Relaxed surfaces of InTlN2Ni6 (Fm-3m)

Miller indices refer to the conventional cell with roughly a = 7.7 Å. A slab's termination, or an adsorbate's site, needn't be the most stable one. Unless it was free, the lattice is the bulk crystal's, which may come from another functional.

A (100) slab (3 In, 6 N, 18 Ni and 3 Tl atoms), relaxed in r2SCAN with the first 14 atoms held:
30
Lattice="5.4522 0 0 0 5.4522 0 0 0 24.0381" pbc="T T F"
Tl 2.726 2.726 5.488
In 0 0 5.805
Ni 2.726 0 6.068
Ni 0 2.726 6.068
N 2.726 0 7.882
Ni 1.373 1.373 7.899
Ni 4.079 1.373 7.899
N 0 2.726 7.882
Ni 1.373 4.079 7.899
Ni 4.079 4.079 7.899
Tl 0 0 9.805
Ni 2.726 0 9.805
Ni 0 2.726 9.805
In 2.726 2.726 9.805
N 2.726 0 11.736
Ni 1.373 1.373 11.737
Ni 4.079 1.373 11.737
N 0 2.726 11.736
Ni 1.373 4.079 11.737
Ni 4.079 4.079 11.737
In 0 0 13.644
Ni 2.726 0 13.667
Ni 0 2.726 13.667
Tl 2.726 2.726 13.748
Ni 1.301 1.301 15.521
Ni 4.151 1.301 15.521
Ni 1.301 4.151 15.521
Ni 4.151 4.151 15.521
N 2.726 0 15.589
N 0 2.726 15.589

A (100) slab with H added as an adsorbate (1 H, 6 In, 12 N, 36 Ni and 6 Tl atoms), relaxed in r2SCAN with the first 32 atoms held:
61
Lattice="5.4522 5.4522 0 -5.4522 5.4522 0 0 0 24.0381" pbc="T T F"
Ni -1.303 1.303 6.02
Ni 1.303 1.303 6.02
N 0 2.726 5.952
Ni -4.149 4.149 6.02
Ni -1.303 4.149 6.02
Ni 1.303 4.149 6.02
Ni 4.149 4.149 6.02
N -2.726 5.452 5.952
N 2.726 5.452 5.952
Ni -1.303 6.755 6.02
Ni 1.303 6.755 6.02
N 0 8.178 5.952
Tl -2.726 2.726 7.799
Tl 2.726 2.726 7.799
In 0 0 7.89
Ni 0 2.726 7.874
Ni -2.726 5.452 7.874
In 0 5.452 7.89
Ni 2.726 5.452 7.874
Ni 0 8.178 7.874
Ni -1.363 1.363 9.805
Ni 1.363 1.363 9.805
N 0 2.726 9.805
Ni -4.089 4.089 9.805
Ni -1.363 4.089 9.805
Ni 1.363 4.089 9.805
Ni 4.089 4.089 9.805
N -2.726 5.452 9.805
N 2.726 5.452 9.805
Ni -1.363 6.815 9.805
Ni 1.363 6.815 9.805
N 0 8.178 9.805
In -2.722 2.726 11.746
Ni 0 2.726 11.733
In 2.722 2.726 11.746
Ni -2.726 5.452 11.725
Ni 2.726 5.452 11.725
Ni 0 8.178 11.722
Tl 0 0.01 11.753
Tl 0 5.442 11.753
Ni -1.368 6.823 13.619
Ni 1.368 6.823 13.619
Ni -1.368 9.533 13.619
Ni 1.368 9.533 13.619
N 0 2.726 13.658
Ni -1.378 4.076 13.666
Ni 1.378 4.076 13.666
N -2.726 5.452 13.652
N 2.726 5.452 13.652
Ni -4.074 6.828 13.666
Ni 4.074 6.828 13.666
N 0 8.178 13.658
Ni 0 2.726 15.532
Ni -2.726 5.452 15.465
Ni 2.726 5.452 15.465
Ni 0 8.178 15.482
In 0 0.023 15.724
In 0 5.429 15.724
Tl -2.717 8.178 16.071
Tl 2.717 8.178 16.071
H 0 2.726 17.023

A (100) slab with H added as an adsorbate (1 H, 6 In, 12 N, 36 Ni and 6 Tl atoms), relaxed in r2SCAN with the first 28 atoms held:
61
Lattice="5.4522 5.4522 0 -5.4522 5.4522 0 0 0 24.0381" pbc="T T F"
Tl -2.726 2.726 5.488
Tl 2.726 2.726 5.488
In 0 0 5.805
In 0 5.452 5.805
Ni 0 2.726 6.068
Ni -2.726 5.452 6.068
Ni 2.726 5.452 6.068
Ni 0 8.178 6.068
Ni -1.373 1.373 7.899
Ni 1.373 1.373 7.899
N 0 2.726 7.882
Ni -4.079 4.079 7.899
Ni -1.373 4.079 7.899
Ni 1.373 4.079 7.899
Ni 4.079 4.079 7.899
N -2.726 5.452 7.882
N 2.726 5.452 7.882
Ni -1.373 6.825 7.899
Ni 1.373 6.825 7.899
N 0 8.178 7.882
Tl 0 0 9.805
In -2.726 2.726 9.805
Ni 0 2.726 9.805
In 2.726 2.726 9.805
Ni -2.726 5.452 9.805
Tl 0 5.452 9.805
Ni 2.726 5.452 9.805
Ni 0 8.178 9.805
N 0 2.726 11.733
Ni -1.373 4.082 11.733
Ni 1.373 4.082 11.733
N -2.726 5.452 11.737
N 2.726 5.452 11.737
Ni -4.079 6.823 11.733
Ni -1.372 6.829 11.746
Ni 1.372 6.829 11.746
Ni 4.079 6.823 11.733
N 0 8.178 11.739
Ni -1.372 9.528 11.746
Ni 1.372 9.528 11.746
Ni 0 2.726 13.584
In 0 0.016 13.657
In 0 5.437 13.657
Ni -2.726 5.452 13.664
Ni 2.726 5.452 13.664
Ni 0 8.178 13.674
Tl -2.696 2.726 13.757
Tl 2.696 2.726 13.757
Ni -1.31 6.768 15.513
Ni 1.31 6.768 15.513
Ni -1.31 9.589 15.513
Ni 1.31 9.589 15.513
Ni -1.315 4.168 15.551
Ni 1.315 4.168 15.551
N -2.726 5.452 15.58
N 2.726 5.452 15.58
Ni -4.137 6.737 15.551
Ni 4.137 6.737 15.551
N 0 8.178 15.588
N 0 2.726 15.992
H 0 2.726 17.02
